Relaxed structures: P-3m1 Ag2F(01-11) on Pa-3 SrN2O6(110)

9 cells of Ag2F(01-11) on 2 of SrN2O6(110), with [10-1-1] along [001]; the film is strained by +0.1% and −0.4% in the plane and +0.6% along its normal. The learned potential PET-MAD placed the film on the substrate, for up to three pairs of terminations. DFT then relaxed up to 6 Å on each side of the interface, with the rest of the substrate held and the rest of the film rigid, and the same atoms of each slab alone.

The interface (90 Ag, 45 F, 56 N, 168 O and 28 Sr atoms), relaxed in r2SCAN+rVV10:
387
Lattice="7.684 0 0 0 21.7337 0 0 0 44.8" pbc="T T F"
O 0.9 1.478 6.838
O 1.014 3.648 6.824
O 0.9 12.345 6.838
O 1.014 14.515 6.824
N 0.66 2.595 7.335
N 0.66 13.461 7.335
O 5.483 4.464 7.698
O 2.029 6.679 7.672
O 5.483 15.331 7.698
O 2.029 17.546 7.672
O 7.678 2.624 8.434
O 7.231 8.346 8.43
O 7.678 13.491 8.434
O 7.231 19.213 8.43
O 4.092 3.133 8.715
N 5.054 3.917 8.724
Sr 0.042 5.324 8.739
N 2.544 7.091 8.722
O 3.641 7.663 8.744
O 4.092 14 8.715
N 5.054 14.784 8.724
Sr 0.042 16.191 8.739
N 2.544 17.958 8.722
O 3.641 18.53 8.744
Sr 0 0.117 8.853
Sr 0 10.984 8.853
N 6.407 8.258 9.374
N 6.407 19.124 9.374
O 5.633 4.154 9.838
O 1.929 6.908 9.829
O 5.847 9.307 9.81
O 5.633 15.021 9.838
O 1.929 17.775 9.829
O 5.847 20.174 9.81
O 6.136 7.158 9.887
O 2.085 9.839 9.904
O 6.136 18.024 9.887
O 2.085 20.706 9.904
O 2.186 1.137 9.979
O 2.186 12.004 9.979
N 2.64 0.019 10.322
O 5.924 1.325 10.336
N 2.64 10.886 10.322
O 5.924 12.191 10.336
O 1.716 4.021 10.373
O 1.716 14.888 10.373
O 3.62 10.813 11.074
O 3.62 21.68 11.074
Sr 3.814 8.134 11.342
Sr 3.814 19.001 11.342
N 6.424 1.024 11.441
Sr 3.85 2.792 11.355
N 1.194 4.406 11.447
O 0.171 5.118 11.422
N 6.424 11.891 11.441
Sr 3.85 13.659 11.355
N 1.194 15.273 11.447
O 0.171 15.985 11.422
O 7.465 0.32 11.478
O 7.465 11.186 11.478
O 4.017 5.526 11.684
O 4.017 16.392 11.684
N 5.035 5.48 12.41
N 5.035 16.347 12.41
O 5.897 1.418 12.493
O 1.699 4.075 12.539
O 5.897 12.285 12.493
O 1.699 14.941 12.539
O 5.612 6.539 12.743
O 1.64 9.26 12.743
O 5.612 17.406 12.743
O 1.64 20.127 12.743
O 5.477 4.377 12.801
O 1.758 7.095 12.768
O 5.477 15.244 12.801
O 1.758 17.962 12.768
O 5.518 9.514 13.029
O 5.518 20.381 13.029
O 2.098 1.304 13.078
N 1.195 8.15 13.117
O 2.098 12.171 13.078
N 1.195 19.017 13.117
O 0.168 8.102 13.845
O 0.168 18.969 13.845
Sr 0 0 14.144
N 2.646 1.691 14.144
O 3.674 2.418 14.095
Sr 0 5.433 14.144
N 5.037 9.176 14.144
Sr 0 10.867 14.144
N 2.646 12.557 14.144
O 3.674 13.285 14.095
Sr 0 16.3 14.144
N 5.037 20.043 14.144
O 4.011 8.449 14.192
O 4.011 19.316 14.192
O 7.516 2.765 14.442
O 7.516 13.632 14.442
N 6.488 2.717 15.17
O 5.586 9.563 15.209
N 6.488 13.584 15.17
O 5.586 20.43 15.209
O 2.166 1.352 15.258
O 2.166 12.219 15.258
O 2.098 4.368 15.447
O 2.098 15.235 15.447
O 6.008 1.603 15.508
O 2.166 6.548 15.496
O 6.008 12.47 15.508
O 2.166 17.414 15.496
O 5.94 3.783 15.556
O 5.94 14.649 15.556
O 6.008 6.798 15.746
O 6.008 17.665 15.746
N 2.646 5.433 15.834
O 1.744 9.454 15.794
N 2.646 16.3 15.834
O 1.744 20.321 15.794
O 3.674 5.385 16.562
O 3.674 16.252 16.562
O 0.168 10.568 16.812
O 0.168 21.435 16.812
Sr 3.842 2.717 16.86
O 7.516 5.732 16.909
N 6.488 6.46 16.86
Sr 3.842 8.15 16.86
N 1.195 9.841 16.86
Sr 3.842 13.584 16.86
O 7.516 16.599 16.909
N 6.488 17.326 16.86
Sr 3.842 19.017 16.86
N 1.195 20.708 16.86
O 4.011 0.048 17.159
O 4.011 10.915 17.159
N 5.037 0 17.886
O 5.94 6.846 17.926
N 5.037 10.867 17.886
O 5.94 17.713 17.926
O 1.676 9.502 17.974
O 1.676 20.369 17.974
O 1.744 1.651 18.164
O 1.676 3.831 18.213
O 5.518 9.753 18.225
O 1.744 12.518 18.164
O 1.676 14.698 18.213
O 5.518 20.62 18.225
O 5.586 1.066 18.273
O 5.586 11.933 18.273
O 5.518 4.081 18.463
O 2.098 6.737 18.511
O 5.518 14.948 18.463
O 2.098 17.604 18.511
N 1.195 2.717 18.551
N 1.195 13.584 18.551
O 0.168 2.668 19.278
O 0.168 13.535 19.278
O 3.674 7.852 19.529
O 3.674 18.718 19.529
Sr 0 0 19.577
O 4.011 3.015 19.625
N 5.037 3.743 19.577
Sr 0 5.433 19.577
N 2.646 7.124 19.577
Sr 0 10.867 19.577
O 4.011 13.882 19.625
N 5.037 14.61 19.577
Sr 0 16.3 19.577
N 2.646 17.991 19.577
O 7.516 8.198 19.876
O 7.516 19.065 19.876
O 5.586 4.129 20.643
N 6.488 8.15 20.603
O 5.586 14.996 20.643
N 6.488 19.017 20.603
O 2.177 6.79 20.686
O 2.176 17.654 20.686
O 2.234 1.061 20.928
O 6.019 7.043 20.947
O 2.169 11.937 20.898
O 5.936 9.209 20.978
O 2.073 9.771 20.952
O 6.016 17.912 20.954
O 5.929 20.069 20.979
O 2.079 20.633 21
O 5.942 12.222 21.128
O 5.958 1.354 21.172
O 1.745 4.028 21.282
N 2.635 10.84 21.282
O 1.688 14.915 21.284
N 2.658 21.692 21.339
O 3.652 10.814 22.011
O 3.663 21.643 22.087
N 6.435 11.894 22.224
O 7.51 0.304 22.253
N 6.491 1.038 22.253
Sr 3.833 2.728 22.338
N 1.274 4.524 22.331
O 0.294 5.301 22.267
Sr 3.872 8.159 22.34
O 7.458 11.168 22.262
Sr 3.77 13.576 22.296
N 1.191 15.363 22.343
O 0.233 16.164 22.291
Sr 3.854 18.981 22.394
O 4.084 5.526 22.61
O 4.023 16.332 22.615
O 6.015 1.447 23.338
N 5.13 5.442 23.294
O 5.919 12.294 23.294
N 5.057 16.245 23.316
O 1.781 4.24 23.439
O 5.646 4.332 23.517
O 1.649 14.998 23.451
O 5.582 15.133 23.52
O 2.052 1.339 23.841
O 5.653 6.491 23.756
O 1.78 9.31 23.773
O 1.95 12.219 23.794
O 5.559 17.282 23.821
O 1.727 19.964 23.837
O 1.871 7.149 23.889
O 5.555 9.462 23.931
O 5.586 20.255 23.915
O 1.869 17.818 24.108
N 1.357 8.236 24.243
N 1.315 18.906 24.374
Sr 0.024 0.008 24.847
N 2.697 1.448 24.931
Sr 7.607 10.924 24.877
N 2.567 12.414 24.886
O 3.48 13.245 24.935
O 3.652 2.224 25.015
Sr 0.076 5.553 25.022
O 0.413 8.244 25.076
O 4.091 8.392 25.119
N 5.098 9.096 25.06
Sr 7.611 16.148 25.083
N 5.105 20.096 25.084
O 0.338 18.945 25.165
O 4.152 19.338 25.272
O 0.216 3.061 25.478
O 7.523 13.557 25.512
O 2.316 0.743 25.906
O 2.202 11.767 25.9
N 6.736 2.887 25.951
N 6.323 13.49 25.962
O 5.658 20.73 26.02
O 5.981 3.863 26.125
O 5.719 9.457 26.093
O 5.694 14.546 26.138
O 6.379 1.728 26.248
O 5.842 12.368 26.205
F 0.766 5.9 27.254
F 0.312 15.924 27.376
F 2.642 8.348 28.158
F 1.854 18.149 28.155
Ag 4.285 18.241 28.234
Ag 4.566 3.538 28.347
Ag 1.774 3.832 28.298
Ag 3.46 6.127 28.306
Ag 5.136 8.52 28.276
Ag 3.783 13.222 28.348
Ag 0.995 13.411 28.321
Ag 2.551 15.805 28.326
F 3.519 20.508 28.346
Ag 2.802 1.14 28.372
Ag 7.668 1.229 28.386
Ag 6.31 5.946 28.439
Ag 0.278 8.386 28.366
Ag 1.986 10.727 28.424
F 4.405 10.915 28.383
Ag 6.868 11.035 28.363
Ag 5.389 15.698 28.411
Ag 7.12 17.999 28.392
Ag 1.156 20.412 28.44
Ag 6.003 20.599 28.372
F 7.091 3.625 28.498
F 5.152 1.241 28.55
F 6.289 13.503 28.572
Ag 1.837 5.49 30.649
Ag 3.519 7.91 30.628
Ag 0.963 15.142 30.646
Ag 2.659 17.576 30.631
Ag 1.18 0.479 30.748
Ag 6.038 0.682 30.694
Ag 2.907 2.89 30.685
Ag 0.104 3.085 30.693
Ag 4.618 5.32 30.716
F 7.118 5.438 30.724
F 1.091 7.766 30.66
Ag 6.308 7.752 30.704
Ag 0.329 10.139 30.728
F 2.786 10.201 30.743
Ag 5.21 10.344 30.654
Ag 2.069 12.553 30.724
Ag 6.946 12.772 30.709
Ag 3.759 14.978 30.707
F 0.256 17.43 30.664
Ag 5.44 17.429 30.7
Ag 7.145 19.798 30.747
Ag 4.335 20.007 30.652
F 3.578 0.557 30.796
F 5.34 3.041 30.781
F 4.494 12.662 30.755
F 6.227 15.145 30.764
F 1.9 19.848 30.755
Ag 4.373 0.095 33.007
Ag 6.08 2.51 33.007
Ag 0.104 4.925 33.007
Ag 1.811 7.34 33.007
Ag 3.519 9.755 33.007
Ag 5.226 12.17 33.007
Ag 6.934 14.585 33.007
Ag 0.958 16.999 33.007
Ag 2.665 19.414 33.007
Ag 1.184 2.256 33.082
F 3.635 2.378 33.051
Ag 2.892 4.671 33.082
F 5.342 4.793 33.051
Ag 4.599 7.086 33.082
F 7.05 7.208 33.051
Ag 6.307 9.501 33.082
F 1.073 9.623 33.051
Ag 0.33 11.916 33.082
F 2.781 12.038 33.051
Ag 2.038 14.331 33.082
F 4.489 14.453 33.051
Ag 3.745 16.746 33.082
F 6.196 16.867 33.051
Ag 5.453 19.16 33.082
F 0.22 19.282 33.051
Ag 7.161 21.575 33.082
F 1.927 21.697 33.051
Ag 7.169 1.68 35.446
F 1.884 1.782 35.371
Ag 4.35 1.874 35.357
Ag 1.192 4.095 35.446
F 3.592 4.197 35.371
Ag 6.058 4.288 35.357
Ag 2.9 6.51 35.446
F 5.299 6.612 35.371
Ag 0.082 6.703 35.357
Ag 4.607 8.925 35.446
F 7.007 9.027 35.371
Ag 1.789 9.118 35.357
Ag 6.315 11.34 35.446
F 1.03 11.441 35.371
Ag 3.497 11.533 35.357
Ag 0.338 13.755 35.446
F 2.738 13.856 35.371
Ag 5.204 13.948 35.357
Ag 2.046 16.169 35.446
F 4.445 16.271 35.371
Ag 6.912 16.363 35.357
Ag 3.753 18.584 35.446
F 6.153 18.686 35.371
Ag 0.935 18.778 35.357
Ag 5.461 20.999 35.446
F 0.176 21.101 35.371
Ag 2.643 21.192 35.357
Ag 2.684 1.232 37.705
Ag 4.391 3.647 37.705
Ag 6.099 6.061 37.705
Ag 0.123 8.476 37.705
Ag 1.83 10.891 37.705
Ag 3.538 13.306 37.705
Ag 5.245 15.721 37.705
Ag 6.953 18.136 37.705
Ag 0.976 20.551 37.705
Ag 5.518 1.035 37.774
Ag 7.226 3.45 37.774
Ag 1.249 5.865 37.774
Ag 2.957 8.28 37.774
Ag 4.664 10.694 37.774
Ag 6.372 13.109 37.774
Ag 0.395 15.524 37.774
Ag 2.103 17.939 37.774
Ag 3.81 20.354 37.774
F 0.256 1.122 37.937
F 1.964 3.537 37.937
F 3.671 5.952 37.937
F 5.379 8.366 37.937
F 7.087 10.781 37.937
F 1.11 13.196 37.937
F 2.818 15.611 37.937
F 4.525 18.026 37.937
F 6.233 20.441 37.937

The strained slab of P-3m1 Ag2F(01-11) alone (90 Ag and 45 F atoms), relaxed in r2SCAN+rVV10:
135
Lattice="7.684 0 0 0 21.7337 0 0 0 23.04" pbc="T T F"
F 5.263 1.253 6.681
F 6.971 3.667 6.688
F 0.994 6.082 6.683
F 2.701 8.496 6.684
F 4.408 10.913 6.684
F 6.116 13.326 6.685
F 0.137 15.742 6.684
F 1.845 18.156 6.683
F 3.553 20.572 6.683
Ag 0.023 1.339 6.812
Ag 1.732 3.755 6.811
Ag 3.439 6.169 6.811
Ag 5.146 8.585 6.811
Ag 6.852 10.998 6.811
Ag 0.876 13.414 6.812
Ag 2.582 15.829 6.811
Ag 4.29 18.244 6.812
Ag 5.997 20.659 6.811
Ag 2.849 1.145 6.897
Ag 4.557 3.559 6.897
Ag 6.265 5.974 6.898
Ag 0.288 8.389 6.896
Ag 1.995 10.804 6.897
Ag 3.702 13.22 6.897
Ag 5.408 15.633 6.898
Ag 7.116 18.049 6.897
Ag 1.14 20.462 6.897
Ag 6.055 0.7 9.127
Ag 0.078 3.115 9.126
Ag 1.786 5.53 9.127
Ag 3.493 7.944 9.127
Ag 5.2 10.36 9.127
Ag 6.907 12.774 9.127
Ag 0.93 15.189 9.127
Ag 2.638 17.604 9.127
Ag 4.346 20.018 9.127
Ag 1.171 0.514 9.216
F 3.634 0.588 9.215
Ag 2.877 2.928 9.216
F 5.34 3.004 9.216
Ag 4.586 5.343 9.216
F 7.049 5.419 9.216
F 1.071 7.833 9.216
Ag 6.292 7.758 9.216
Ag 0.316 10.173 9.216
F 2.779 10.248 9.216
Ag 2.023 12.587 9.216
F 4.486 12.664 9.216
Ag 3.73 15.003 9.216
F 6.193 15.078 9.216
Ag 5.438 17.417 9.216
F 0.217 17.493 9.216
Ag 7.146 19.832 9.215
F 1.925 19.907 9.216
Ag 4.358 0.115 11.49
F 3.62 2.398 11.534
Ag 6.065 2.53 11.49
F 5.327 4.813 11.534
Ag 0.089 4.945 11.49
F 7.035 7.228 11.534
Ag 1.796 7.36 11.49
F 1.058 9.643 11.534
Ag 3.504 9.775 11.49
F 2.766 12.058 11.534
Ag 5.211 12.19 11.49
F 4.473 14.473 11.534
Ag 6.919 14.605 11.49
F 6.181 16.887 11.534
Ag 0.942 17.019 11.49
F 0.205 19.302 11.534
Ag 2.65 19.434 11.49
F 1.912 21.717 11.534
Ag 1.169 2.276 11.566
Ag 2.877 4.691 11.566
Ag 4.584 7.106 11.566
Ag 6.292 9.521 11.566
Ag 0.315 11.936 11.566
Ag 2.023 14.351 11.566
Ag 3.73 16.766 11.566
Ag 5.438 19.18 11.566
Ag 7.146 21.595 11.566
Ag 4.335 1.894 13.84
Ag 6.043 4.309 13.84
Ag 0.066 6.723 13.84
Ag 1.774 9.138 13.84
Ag 3.481 11.553 13.84
Ag 5.189 13.968 13.84
Ag 6.897 16.383 13.84
Ag 0.92 18.798 13.84
Ag 2.628 21.212 13.84
Ag 7.154 1.7 13.93
F 1.869 1.802 13.854
Ag 1.177 4.115 13.93
F 3.576 4.217 13.854
Ag 2.885 6.53 13.93
F 5.284 6.632 13.854
Ag 4.592 8.945 13.93
F 6.992 9.046 13.854
Ag 6.3 11.36 13.93
F 1.015 11.461 13.854
Ag 0.323 13.774 13.93
F 2.723 13.876 13.854
Ag 2.031 16.189 13.93
F 4.43 16.291 13.854
Ag 3.738 18.604 13.93
F 6.138 18.706 13.854
Ag 5.446 21.019 13.93
F 0.161 21.121 13.854
Ag 2.669 1.252 16.189
Ag 4.376 3.667 16.189
Ag 6.084 6.082 16.189
Ag 0.107 8.496 16.189
Ag 1.815 10.911 16.189
Ag 3.523 13.326 16.189
Ag 5.23 15.741 16.189
Ag 6.938 18.156 16.189
Ag 0.961 20.571 16.189
Ag 5.503 1.055 16.257
Ag 7.21 3.47 16.257
Ag 1.234 5.885 16.257
Ag 2.942 8.3 16.257
Ag 4.649 10.714 16.257
Ag 6.357 13.129 16.257
Ag 0.38 15.544 16.257
Ag 2.088 17.959 16.257
Ag 3.795 20.374 16.257
F 0.241 1.142 16.42
F 1.949 3.557 16.42
F 3.656 5.971 16.42
F 5.364 8.386 16.42
F 7.071 10.801 16.42
F 1.095 13.216 16.42
F 2.803 15.631 16.42
F 4.51 18.046 16.42
F 6.218 20.461 16.42
